Relaxed structures from a DFT study of the ligand transfer O* + Hacac → O-H* + acac*, which hands acac to a top Cu atom (originally bonded to 1 O) on bare Cu2O(111)

They can include metastable forms and reference structures, such as a clean host or a free molecule. Learned potentials proposed many of the starting structures, and made any amorphous part.

A slab (C5Cu64H8O34), relaxed in r2SCAN+rVV10 with the first 48 atoms held:
111
Lattice="11.9648 0 0 -5.9824 10.3618 0 0 0 27.5" pbc="T T F"
O 3.5 1.739 6
O 9.482 1.739 6
O 0.509 6.92 6
O 6.491 6.92 6
Cu -1.04 2.603 6.627
Cu 4.942 2.603 6.627
Cu -4.031 7.784 6.627
Cu 1.951 7.784 6.627
Cu 3.378 0.077 6.687
Cu 9.361 0.077 6.687
Cu 2.124 2.662 6.716
Cu 8.107 2.662 6.716
Cu 0.387 5.258 6.687
Cu 6.369 5.258 6.687
Cu -0.867 7.843 6.716
Cu 5.116 7.843 6.716
O 0.505 3.472 7.111
O 6.487 3.472 7.111
O -2.486 8.653 7.111
O 3.496 8.653 7.111
Cu -2.011 4.684 7.224
Cu 3.971 4.684 7.224
Cu -5.002 9.865 7.224
Cu 0.98 9.865 7.224
O -0.15 0.395 8.472
O 5.833 0.395 8.472
O -3.141 5.576 8.472
O 2.841 5.576 8.472
Cu 0.05 3.676 8.914
Cu 6.032 3.676 8.914
Cu -2.941 8.857 8.914
Cu 3.041 8.857 8.914
Cu 1.334 1.229 9.211
Cu 4.325 1.218 9.158
Cu 7.316 1.229 9.211
Cu 10.307 1.218 9.158
Cu -1.658 6.41 9.211
Cu 1.334 6.399 9.158
Cu 4.325 6.41 9.211
Cu 7.316 6.399 9.158
Cu 2.772 3.872 9.252
Cu 8.754 3.872 9.252
Cu -0.219 9.053 9.252
Cu 5.763 9.053 9.252
O 2.842 2.11 9.836
O 8.824 2.11 9.836
O -0.149 7.291 9.836
O 5.833 7.291 9.836
O -0.234 3.766 10.743
O 5.629 3.988 10.704
O 2.636 9.05 10.722
O -3.183 8.999 10.752
Cu 7.234 4.718 11.288
Cu 4.226 9.842 11.272
Cu -1.705 9.986 11.303
Cu -0.175 2.026 11.379
Cu 5.635 2.295 11.445
Cu -1.707 4.643 11.436
Cu -3.172 7.257 11.377
Cu 2.626 7.343 11.44
Cu -4.689 9.819 11.438
Cu 1.191 9.998 11.392
Cu 1.199 4.68 11.486
Cu 4.139 4.8 11.456
Cu 2.74 2.031 11.666
Cu 8.558 2.254 11.664
Cu -0.334 7.172 11.657
Cu 5.588 7.444 11.659
O 11.727 0.287 12.018
O 8.754 5.523 12.025
O 5.721 0.566 12.063
O 2.637 5.634 12.169
Cu 10.535 0.727 13.417
Cu 7.594 5.973 13.445
O 2.676 1.928 13.506
O 8.216 2.495 13.485
O -0.51 7.104 13.495
O 5.24 7.753 13.462
Cu -0.87 10.092 13.647
Cu 1.039 2.752 13.756
Cu 4.054 3.13 13.781
Cu -0.39 5.285 13.779
Cu 0.847 8.312 13.845
Cu 3.679 8.688 13.808
Cu 2.683 0.137 13.929
Cu 9.939 3.028 13.876
Cu 6.745 3.548 13.875
Cu 2.465 6.051 13.948
Cu 6.945 8.277 13.918
Cu 8.193 0.713 13.968
Cu 5.251 5.971 13.951
Cu -2.044 8.005 13.976
O -0.411 3.596 14.427
O 5.231 4.278 14.549
O 2.153 9.364 14.549
O -3.481 8.851 14.651
O 2.327 6.637 15.704
H 1.402 4.141 16.123
H 3.165 4.166 16.179
H 2.218 8.576 16.318
C 2.262 4.482 16.715
C 2.242 5.966 16.78
O 2.174 8.914 17.246
H 2.233 4.016 17.698
C 2.13 6.638 18.019
C 2.11 8.005 18.187
H 2.063 6.035 18.912
C 2.009 8.618 19.54
H 1.119 9.249 19.584
H 2.869 9.271 19.705
H 1.964 7.867 20.323

A slab (C5Cu64H8O34), relaxed in r2SCAN+rVV10 with the first 48 atoms held:
111
Lattice="11.9648 0 0 -5.9824 10.3618 0 0 0 27.5" pbc="T T F"
O 3.5 1.739 6
O 9.482 1.739 6
O 0.509 6.92 6
O 6.491 6.92 6
Cu -1.04 2.603 6.627
Cu 4.942 2.603 6.627
Cu -4.031 7.784 6.627
Cu 1.951 7.784 6.627
Cu 3.378 0.077 6.687
Cu 9.361 0.077 6.687
Cu 2.124 2.662 6.716
Cu 8.107 2.662 6.716
Cu 0.387 5.258 6.687
Cu 6.369 5.258 6.687
Cu -0.867 7.843 6.716
Cu 5.116 7.843 6.716
O 0.505 3.472 7.111
O 6.487 3.472 7.111
O -2.486 8.653 7.111
O 3.496 8.653 7.111
Cu -2.011 4.684 7.224
Cu 3.971 4.684 7.224
Cu -5.002 9.865 7.224
Cu 0.98 9.865 7.224
O -0.15 0.395 8.472
O 5.833 0.395 8.472
O -3.141 5.576 8.472
O 2.841 5.576 8.472
Cu 0.05 3.676 8.914
Cu 6.032 3.676 8.914
Cu -2.941 8.857 8.914
Cu 3.041 8.857 8.914
Cu 1.334 1.229 9.211
Cu 4.325 1.218 9.158
Cu 7.316 1.229 9.211
Cu 10.307 1.218 9.158
Cu -1.658 6.41 9.211
Cu 1.334 6.399 9.158
Cu 4.325 6.41 9.211
Cu 7.316 6.399 9.158
Cu 2.772 3.872 9.252
Cu 8.754 3.872 9.252
Cu -0.219 9.053 9.252
Cu 5.763 9.053 9.252
O 2.842 2.11 9.836
O 8.824 2.11 9.836
O -0.149 7.291 9.836
O 5.833 7.291 9.836
O -0.219 3.784 10.742
O 5.612 3.987 10.699
O 2.634 9.027 10.724
O -3.193 9.007 10.752
Cu 7.225 4.715 11.266
Cu 4.227 9.831 11.257
Cu -1.711 9.985 11.308
Cu -0.169 2.038 11.365
Cu 5.631 2.289 11.422
Cu -1.716 4.651 11.41
Cu -3.179 7.264 11.372
Cu -4.699 9.829 11.439
Cu 1.192 9.989 11.385
Cu 1.222 4.707 11.476
Cu 4.132 4.81 11.458
Cu 2.621 7.342 11.5
Cu 2.741 2.02 11.669
Cu 8.532 2.265 11.659
Cu -0.303 7.209 11.662
Cu 5.575 7.449 11.66
O 11.716 0.301 12.011
O 5.721 0.566 12.048
O 8.743 5.529 12.011
O 2.656 5.637 12.227
Cu 10.475 0.769 13.36
Cu 7.541 5.971 13.401
O 2.666 1.917 13.512
O 8.155 2.538 13.472
O -0.472 7.136 13.5
O 5.207 7.772 13.462
Cu -0.414 5.277 13.609
Cu -0.855 10.116 13.653
Cu 1.052 2.79 13.767
Cu 9.888 3.051 13.843
Cu 3.661 8.738 13.795
Cu 2.684 0.125 13.939
Cu 3.978 3.167 13.865
Cu 6.681 3.573 13.881
Cu 5.215 5.989 13.941
Cu -2.027 8.021 13.942
Cu 0.871 8.343 13.886
Cu 6.925 8.278 13.909
Cu 8.15 0.754 13.951
Cu 2.257 5.335 14.021
O -0.45 3.607 14.354
O 5.186 4.312 14.581
O -3.484 8.826 14.638
O 2.157 9.419 14.556
O 1.633 5.43 15.801
H -0.132 5.119 16.082
H 3.317 7.909 16.165
H 3.95 6.252 16.372
O -0.92 5.566 16.478
C 1.835 6.446 16.551
C 3.216 6.974 16.732
H -2.287 7.842 16.788
C -0.556 6.674 17.087
C 0.753 7.089 17.194
C -1.701 7.446 17.627
H 3.402 7.216 17.78
H 0.957 7.987 17.759
H -2.362 6.788 18.194
H -1.37 8.274 18.247

A slab (C5Cu64H8O34), relaxed in r2SCAN+rVV10 with the first 48 atoms held:
111
Lattice="11.9648 0 0 -5.9824 10.3618 0 0 0 27.5" pbc="T T F"
O 3.5 1.739 6
O 9.482 1.739 6
O 0.509 6.92 6
O 6.491 6.92 6
Cu -1.04 2.603 6.627
Cu 4.942 2.603 6.627
Cu -4.031 7.784 6.627
Cu 1.951 7.784 6.627
Cu 3.378 0.077 6.687
Cu 9.361 0.077 6.687
Cu 2.124 2.662 6.716
Cu 8.107 2.662 6.716
Cu 0.387 5.258 6.687
Cu 6.369 5.258 6.687
Cu -0.867 7.843 6.716
Cu 5.116 7.843 6.716
O 0.505 3.472 7.111
O 6.487 3.472 7.111
O -2.486 8.653 7.111
O 3.496 8.653 7.111
Cu -2.011 4.684 7.224
Cu 3.971 4.684 7.224
Cu -5.002 9.865 7.224
Cu 0.98 9.865 7.224
O -0.15 0.395 8.472
O 5.833 0.395 8.472
O -3.141 5.576 8.472
O 2.841 5.576 8.472
Cu 0.05 3.676 8.914
Cu 6.032 3.676 8.914
Cu -2.941 8.857 8.914
Cu 3.041 8.857 8.914
Cu 1.334 1.229 9.211
Cu 4.325 1.218 9.158
Cu 7.316 1.229 9.211
Cu 10.307 1.218 9.158
Cu -1.658 6.41 9.211
Cu 1.334 6.399 9.158
Cu 4.325 6.41 9.211
Cu 7.316 6.399 9.158
Cu 2.772 3.872 9.252
Cu 8.754 3.872 9.252
Cu -0.219 9.053 9.252
Cu 5.763 9.053 9.252
O 2.842 2.11 9.836
O 8.824 2.11 9.836
O -0.149 7.291 9.836
O 5.833 7.291 9.836
O -0.223 3.767 10.743
O 5.617 4.001 10.701
O 2.639 9.028 10.726
O -3.188 9.001 10.752
Cu 7.233 4.721 11.274
Cu 4.233 9.832 11.26
Cu -1.712 9.988 11.309
Cu -0.17 2.027 11.375
Cu 5.637 2.301 11.421
Cu -1.705 4.639 11.424
Cu -3.162 7.257 11.372
Cu -4.693 9.825 11.442
Cu 1.199 9.993 11.383
Cu 1.218 4.687 11.469
Cu 4.128 4.817 11.456
Cu 2.616 7.342 11.5
Cu 2.759 2.03 11.669
Cu 8.53 2.257 11.656
Cu -0.287 7.179 11.666
Cu 5.575 7.455 11.655
O 11.723 0.296 12.024
O 5.725 0.572 12.038
O 8.76 5.522 12.016
O 2.636 5.632 12.213
Cu 10.48 0.722 13.385
Cu 7.579 5.971 13.419
O 2.707 1.932 13.511
O 8.162 2.513 13.47
O -0.426 7.078 13.51
O 5.227 7.777 13.456
Cu -0.796 10.075 13.636
Cu -0.356 5.231 13.692
Cu 1.094 2.799 13.779
Cu 9.899 3.015 13.832
Cu 3.677 8.716 13.833
Cu 2.732 0.127 13.892
Cu 4.011 3.186 13.861
Cu 6.705 3.573 13.878
Cu 5.25 5.997 13.936
Cu -1.981 7.985 13.93
Cu 0.904 8.3 13.896
Cu 6.953 8.282 13.879
Cu 8.151 0.729 13.951
Cu 2.321 5.365 14.035
O -0.441 3.546 14.375
O 5.219 4.326 14.581
O -3.44 8.823 14.572
O 2.164 9.401 14.576
O 2.352 5.719 15.892
H -0.572 6.243 16.136
H 3.646 6.684 16.148
H 0.11 4.649 16.463
O 4.003 7.547 16.508
C 1.481 6.281 16.651
C 0.121 5.69 16.784
H 3.439 10.12 16.893
C 3.023 8.095 17.192
C 1.805 7.464 17.343
C 3.341 9.431 17.739
H -0.245 5.794 17.806
H 1.046 7.938 17.949
H 4.3 9.409 18.258
H 2.559 9.792 18.402
